Relaxed structures from a DFT study of C at the asymmetric 52.2° grain boundary (3 -4 0)/(2 -11 10) (Σ75) in fcc Cu

They can include metastable forms and reference structures, such as a clean host or a free molecule. Learned potentials proposed many of the starting structures, and made any amorphous part.

A form of the boundary (C16Cu249), relaxed in r2SCAN:
265
Lattice="9.1162 0 -0.0011 2.1037 10.5187 0.0014 3.0941 -3.936 31.4191" pbc="T T T"
Cu 0 0 0
Cu 1.406 7.012 0.006
Cu 6.656 0.484 0.354
Cu 7.36 3.999 0.36
Cu 8.066 7.508 0.361
Cu 4.204 0.98 0.709
Cu 4.909 4.483 0.714
Cu 5.614 8 0.724
Cu 1.753 1.47 1.09
Cu 2.456 4.979 1.062
Cu 3.164 8.486 1.079
Cu 8.402 1.955 1.407
Cu 9.114 5.478 1.436
Cu 9.815 8.975 1.408
Cu 5.958 2.442 1.784
Cu 6.666 5.969 1.792
Cu 7.36 9.461 1.802
Cu 3.505 2.938 2.149
Cu 4.219 6.461 2.137
Cu 4.913 9.959 2.158
Cu 0.356 -0.084 2.497
Cu 1.045 3.434 2.477
Cu 1.76 6.952 2.499
Cu 6.993 0.389 2.86
Cu 7.71 3.93 2.862
Cu 8.427 7.442 2.884
Cu 4.547 0.904 3.224
Cu 5.26 4.415 3.204
Cu 5.967 7.934 3.245
Cu 2.813 4.914 3.542
Cu 2.111 1.401 3.605
Cu 3.53 8.42 3.595
Cu 8.739 1.853 3.851
Cu 9.468 5.4 3.934
Cu 10.176 8.926 3.924
Cu 6.323 2.365 4.273
Cu 7.009 5.91 4.291
Cu 7.721 9.362 4.345
Cu 3.849 2.892 4.684
Cu 4.559 6.379 4.652
Cu 5.261 9.895 4.682
Cu 1.37 3.362 4.929
Cu 2.097 6.938 4.94
Cu 0.733 -0.184 5.014
Cu 7.352 0.282 5.402
Cu 8.069 3.868 5.361
Cu 8.741 7.35 5.407
Cu 5.565 4.338 5.646
Cu 4.948 0.81 5.676
Cu 6.322 7.857 5.797
Cu 2.959 4.86 6.036
Cu 3.928 8.353 6.13
Cu 2.58 1.418 6.174
Cu 9.088 1.771 6.196
Cu 9.638 5.294 6.632
Cu 6.645 2.292 6.773
Cu 7.245 5.844 6.835
C 10.066 7.264 6.884
C 2.18 6.565 6.98
Cu 8.098 9.364 7.127
Cu 3.531 -0.704 7.173
Cu 4.848 6.103 7.282
Cu 10.541 3.187 7.408
Cu 1.176 -0.01 7.546
Cu 4.239 3.316 7.514
C 6.133 4.187 7.534
C 9.793 8.439 7.604
C 3.264 7.143 7.736
Cu 4.919 0.975 8.052
Cu 8.143 3.94 8.053
C 3.095 8.419 8.334
C 10.892 9.039 8.335
Cu 6.483 7.772 8.383
Cu 8.469 1.593 8.451
Cu 2.462 5.024 8.561
Cu 2.745 1.754 8.795
C 8.603 -0.269 9.09
Cu 6.114 5.305 9.147
Cu 6.229 2.8 9.201
Cu 9.312 5.775 9.441
Cu 8.89 8.272 9.396
Cu 4.556 9.187 9.384
Cu 6.685 0.285 9.455
Cu 9.887 3.313 9.728
Cu 3.968 6.604 9.775
Cu 10.11 0.688 10.025
Cu 4.097 3.87 10.056
Cu 4.784 -1.096 10.284
Cu 4.552 1.372 10.4
Cu 7.297 6.877 10.547
Cu 7.727 4.334 10.658
Cu 8.017 1.931 10.893
Cu 10.803 7.362 10.905
Cu 8.342 -0.666 11.018
Cu 11.217 4.954 11.019
Cu 2.433 2.378 11.267
Cu 5.247 7.945 11.439
Cu 2.823 -0.071 11.455
Cu 5.536 5.423 11.528
Cu 5.898 2.946 11.719
Cu 6.249 0.418 11.92
Cu 8.689 8.431 11.918
Cu 9.093 5.936 12.003
Cu 9.475 3.442 12.218
Cu 9.786 0.94 12.427
Cu 3.48 6.479 12.418
Cu 12.262 8.956 12.382
Cu 3.806 3.959 12.629
Cu 4.525 -1.058 12.932
Cu 4.175 1.472 12.875
Cu 6.972 6.954 13.019
Cu 7.331 4.474 13.114
Cu 7.667 1.976 13.331
Cu 8.023 -0.532 13.438
Cu 10.5 7.508 13.427
Cu 10.853 4.999 13.562
Cu 11.194 2.489 13.784
Cu 2.425 -0.021 13.932
Cu 5.211 5.499 14.04
Cu 4.871 7.997 13.953
Cu 5.574 3.013 14.23
Cu 5.912 0.494 14.403
Cu 8.379 8.51 14.449
Cu 8.757 6.022 14.514
Cu 9.088 3.517 14.701
Cu 9.792 -1.481 14.941
Cu 9.434 1.019 14.887
Cu 12.237 6.536 14.976
Cu 3.47 4.03 15.146
Cu 3.817 1.526 15.348
Cu 4.166 -0.986 15.454
Cu 6.632 7.04 15.499
Cu 6.99 4.551 15.605
Cu 7.321 2.037 15.815
Cu 7.679 -0.453 15.921
Cu 10.144 7.573 15.966
Cu 10.493 5.062 16.072
Cu 10.841 2.558 16.274
Cu 2.074 0.051 16.444
Cu 4.876 5.569 16.533
Cu 4.518 8.068 16.479
Cu 5.222 3.071 16.719
Cu 5.554 0.565 16.906
Cu 5.932 -1.922 16.972
Cu 8.399 6.094 17.017
Cu 8.737 3.575 17.19
Cu 9.099 1.088 17.38
Cu 9.439 -1.409 17.467
Cu 11.886 6.608 17.489
Cu 3.117 4.099 17.636
Cu 3.457 1.588 17.858
Cu 3.81 -0.921 17.993
Cu 6.287 7.12 17.982
Cu 6.644 4.612 18.09
Cu 6.979 2.113 18.306
Cu 7.339 -0.366 18.401
Cu 10.135 5.116 18.545
Cu 9.786 7.646 18.488
Cu 10.504 2.628 18.791
Cu 2.048 -2.369 19.038
Cu 10.83 0.109 19.002
Cu 4.524 5.648 18.993
Cu 4.835 3.146 19.203
Cu 5.217 0.652 19.417
Cu 5.621 -1.843 19.502
Cu 8.062 6.169 19.5
Cu 8.412 3.641 19.701
Cu 8.775 1.165 19.892
Cu 9.063 -1.357 19.981
Cu 11.487 6.659 19.965
Cu 11.877 4.209 20.153
Cu 3.094 1.634 20.401
Cu 5.968 7.254 20.402
Cu 3.507 -0.774 20.516
Cu 6.293 4.657 20.527
Cu 6.583 2.254 20.762
Cu 7.013 -0.289 20.873
Cu 9.758 5.215 21.02
Cu 9.526 7.683 21.136
Cu 10.213 2.718 21.364
Cu 4.2 5.899 21.395
Cu 10.342 -0.017 21.645
Cu 4.423 3.274 21.692
Cu 9.755 -2.599 22.036
Cu 5.42 -1.685 22.024
Cu 4.998 0.812 21.979
Cu 7.625 6.302 21.965
Cu 8.081 3.788 22.219
Cu 8.196 1.283 22.273
C 5.707 6.856 22.33
Cu 11.566 4.833 22.625
Cu 11.848 1.563 22.859
Cu 7.827 -1.184 23.037
Cu 5.841 4.995 22.969
C 3.419 -2.451 23.086
C 11.215 -1.831 23.086
Cu 6.167 2.648 23.367
Cu 9.391 5.612 23.368
C 11.046 -0.556 23.684
C 4.518 -1.852 23.816
C 8.177 2.401 23.886
Cu 10.072 3.272 23.906
Cu 13.134 6.597 23.874
Cu 3.769 3.401 24.012
Cu 9.462 0.485 24.138
Cu 10.78 7.291 24.247
Cu 6.212 -2.777 24.293
C 12.13 0.023 24.44
C 4.244 -0.676 24.536
Cu 7.066 0.743 24.585
Cu 7.665 4.295 24.648
Cu 4.672 1.294 24.788
Cu 5.222 4.817 25.224
Cu 11.73 5.17 25.246
Cu 10.382 -1.766 25.29
Cu 11.351 1.728 25.384
Cu 7.988 -1.269 25.623
Cu 9.362 5.778 25.744
Cu 8.745 2.25 25.775
Cu 5.569 -0.762 26.013
Cu 6.958 6.306 26.019
Cu 6.241 2.719 26.059
Cu 13.577 6.772 26.406
Cu 12.213 -0.351 26.48
Cu 12.94 3.226 26.491
Cu 9.049 -3.307 26.738
Cu 10.461 3.695 26.736
Cu 9.751 0.208 26.768
Cu 6.59 -2.774 27.075
Cu 7.302 0.677 27.129
Cu 7.987 4.223 27.147
Cu 4.134 -2.338 27.496
Cu 4.842 1.188 27.486
Cu 5.572 4.734 27.569
Cu 10.78 -1.833 27.825
Cu 12.2 5.186 27.815
Cu 11.497 1.673 27.879
Cu 8.343 -1.346 28.175
Cu 9.05 2.172 28.216
Cu 9.764 5.684 28.196
Cu 5.883 -0.855 28.536
Cu 6.6 2.657 28.558
Cu 7.317 6.198 28.56
Cu 12.55 -0.365 28.921
Cu 13.265 3.153 28.943
Cu 13.955 6.671 28.923
Cu 9.397 -3.371 29.262
Cu 10.091 0.127 29.283
Cu 10.805 3.649 29.271
Cu 6.95 -2.874 29.618
Cu 7.644 0.618 29.628
Cu 8.352 4.146 29.636
Cu 4.495 -2.387 30.012
Cu 5.196 1.109 29.984
Cu 5.909 4.633 30.013
Cu 11.146 -1.899 30.341
Cu 12.558 5.118 30.33
Cu 11.855 1.609 30.358
Cu 8.697 -1.413 30.696
Cu 9.401 2.104 30.707
Cu 10.106 5.607 30.711
Cu 6.244 -0.92 31.059
Cu 6.95 2.589 31.06
Cu 7.654 6.104 31.066
Cu 12.904 -0.425 31.414
